Relaxed structures: P-6m2 WC(10-10) on Pm-3m ScAl3(100)

2 cells of WC(10-10) on 1 of ScAl3(100), with [1-21-3] along [010]; the film is strained by +1.8% and −0.7% in the plane and −0.3% along its normal. The learned potential PET-MAD placed the film on the substrate, for up to three pairs of terminations. DFT then relaxed up to 6 Å on each side of the interface, with the rest of the substrate held and the rest of the film rigid, and the same atoms of each slab alone.

The interface (9 Al, 10 C, 3 Sc and 10 W atoms), relaxed in r2SCAN+rVV10:
32
Lattice="4.0794 0 0 0 4.0794 0 0 0 35.84" pbc="T T F"
Sc 0 0.003 6.63
Al 2.039 2.045 6.607
Al 2.042 0.006 8.637
Al 0 2.043 8.636
Sc 0 0.001 10.711
Al 2.041 2.042 10.704
Al 2.04 0.001 12.734
Al 0.001 2.04 12.734
Sc 0.001 4.079 14.749
Al 2.041 2.039 14.812
Al 0.002 2.037 16.912
Al 2.042 4.077 16.912
C 1.028 1.022 18.489
C 3.056 3.05 18.489
W 3.063 1.014 19.3
W 1.02 3.057 19.3
C 0.002 2.036 20.97
C 2.042 4.075 20.969
W 2.042 2.036 21.805
W 0.002 4.075 21.806
C 1.023 1.014 23.477
C 3.063 3.054 23.477
W 3.061 1.017 24.314
W 1.021 3.057 24.314
C 4.078 2.035 25.98
C 2.039 4.075 25.98
W 2.04 2.038 26.832
W 0 4.077 26.832
C 1.019 1.017 28.535
C 3.058 3.057 28.535
W 3.06 1.019 29.254
W 1.02 3.058 29.254

The strained slab of P-6m2 WC(10-10) alone (10 C and 10 W atoms), relaxed in r2SCAN+rVV10:
20
Lattice="4.0794 0 0 0 4.0794 0 0 0 24" pbc="T T F"
C 1.019 1.015 6.709
C 3.059 3.054 6.709
W 3.059 1.015 7.304
W 1.02 3.054 7.304
C 0 2.035 9.012
C 2.04 4.074 9.012
W 2.04 2.034 9.838
W 0 4.074 9.838
C 1.02 1.013 11.513
C 3.06 3.053 11.513
W 3.058 1.016 12.35
W 1.018 3.056 12.35
C 4.076 2.034 14.015
C 2.036 4.074 14.015
W 2.037 2.037 14.867
W 4.077 4.077 14.867
C 1.016 1.017 16.571
C 3.056 3.056 16.571
W 3.057 1.018 17.289
W 1.017 3.058 17.289

The interface (9 Al, 10 C, 3 Sc and 10 W atoms), relaxed in r2SCAN+rVV10:
32
Lattice="4.0794 0 0 0 4.0794 0 0 0 35.84" pbc="T T F"
Al 2.038 0.002 6.557
Al 0.001 2.037 6.557
Al 2.039 2.041 8.598
Sc 4.077 4.078 8.657
Al 2.04 0.001 10.687
Al 4.077 2.039 10.686
Sc 4.079 0 12.74
Al 2.039 2.04 12.749
Al 2.039 0.001 14.772
Al 4.079 2.041 14.772
Sc 0 0.002 16.779
Al 2.04 2.042 16.968
C 1.028 1.03 18.589
C 3.052 3.054 18.59
W 3.061 1.022 19.395
W 1.02 3.063 19.395
C 2.04 0.003 21.068
C 0 2.042 21.068
W 0.001 0.003 21.904
W 2.04 2.042 21.909
C 1.021 1.021 23.579
C 3.061 3.061 23.579
W 3.059 1.024 24.416
W 1.019 3.064 24.416
C 2.037 0.002 26.081
C 4.076 2.042 26.081
W 4.078 0.005 26.933
W 2.038 2.045 26.933
C 1.016 1.024 28.637
C 3.056 3.064 28.637
W 3.058 1.026 29.355
W 1.018 3.066 29.355
